Relaxed crystal structures

ZrTi3Si8 (Pmm2), relaxed in r2SCAN:
{"group": "Pmm2", "cell": {"a": 3.591, "b": 3.565, "c": 13.891}, "sites": [["Ti", "1a", 0, 0, 0.002], ["Ti", "1b", 0, 0.5, 0.4857], ["Ti", "1c", 0.5, 0, 0.2009], ["Zr", "1d", 0.5, 0.5, 0.7032], ["Si", "1a", 0, 0, 0.3425], ["Si", "1a", 0, 0, 0.639], ["Si", "1b", 0, 0.5, 0.1574], ["Si", "1b", 0, 0.5, 0.8586], ["Si", "1c", 0.5, 0, 0.5276], ["Si", "1c", 0.5, 0, 0.8587], ["Si", "1d", 0.5, 0.5, 0.0437], ["Si", "1d", 0.5, 0.5, 0.3434]]}

Ti3MoSi8 (C222), relaxed in r2SCAN:
{"group": "C222", "cell": {"a": 8.203, "b": 4.73, "c": 8.514}, "sites": [["Mo", "2a", 0, 0, 0], ["Ti", "2c", 0.5, 0, 0.5], ["Ti", "4k", 0.25, 0.25, 0.2494], ["Si", "4e", 0.3376, 0, 0], ["Si", "4f", 0.8403, 0, 0.5], ["Si", "8l", 0.5927, 0.2473, 0.2498]]}

W3MoSi8 (P4/mmm), relaxed in r2SCAN:
{"group": "P4/mmm", "cell": {"a": 4.539, "c": 7.806}, "sites": [["Mo", "1a", 0, 0, 0], ["W", "1c", 0.5, 0.5, 0], ["W", "2e", 0, 0.5, 0.5], ["Si", "2g", 0, 0, 0.3346], ["Si", "2h", 0.5, 0.5, 0.3348], ["Si", "4i", 0, 0.5, 0.1647]]}

W3CrSi8 (P4/mmm), relaxed in r2SCAN:
{"group": "P4/mmm", "cell": {"a": 4.498, "c": 7.732}, "sites": [["Cr", "1a", 0, 0, 0], ["W", "1c", 0.5, 0.5, 0], ["W", "2e", 0, 0.5, 0.5], ["Si", "2g", 0, 0, 0.329], ["Si", "2h", 0.5, 0.5, 0.3337], ["Si", "4i", 0, 0.5, 0.1615]]}

W3MoSi8 (C222), relaxed in r2SCAN:
{"group": "C222", "cell": {"a": 7.903, "b": 4.557, "c": 8.887}, "sites": [["Mo", "2a", 0, 0, 0], ["W", "2c", 0.5, 0, 0.5], ["W", "4k", 0.25, 0.25, 0.2496], ["Si", "4e", 0.3364, 0, 0], ["Si", "4f", 0.8363, 0, 0.5], ["Si", "8l", 0.5857, 0.2505, 0.2495]]}

TaW3Si8 (P4/mmm), relaxed in r2SCAN:
{"group": "P4/mmm", "cell": {"a": 4.559, "c": 7.887}, "sites": [["Ta", "1a", 0, 0, 0], ["W", "1c", 0.5, 0.5, 0], ["W", "2e", 0, 0.5, 0.5], ["Si", "2g", 0, 0, 0.3354], ["Si", "2h", 0.5, 0.5, 0.3355], ["Si", "4i", 0, 0.5, 0.1671]]}

WMo3Si8 (P4/mmm), relaxed in r2SCAN:
{"group": "P4/mmm", "cell": {"a": 4.532, "c": 7.814}, "sites": [["W", "1a", 0, 0, 0], ["Mo", "1c", 0.5, 0.5, 0], ["Mo", "2e", 0, 0.5, 0.5], ["Si", "2g", 0, 0, 0.3356], ["Si", "2h", 0.5, 0.5, 0.3355], ["Si", "4i", 0, 0.5, 0.165]]}

ScRe3Si8 (P4/mmm), relaxed in r2SCAN:
{"group": "P4/mmm", "cell": {"a": 4.523, "c": 7.877}, "sites": [["Sc", "1a", 0, 0, 0], ["Re", "1c", 0.5, 0.5, 0], ["Re", "2e", 0, 0.5, 0.5], ["Si", "2g", 0, 0, 0.3284], ["Si", "2h", 0.5, 0.5, 0.336], ["Si", "4i", 0, 0.5, 0.1689]]}
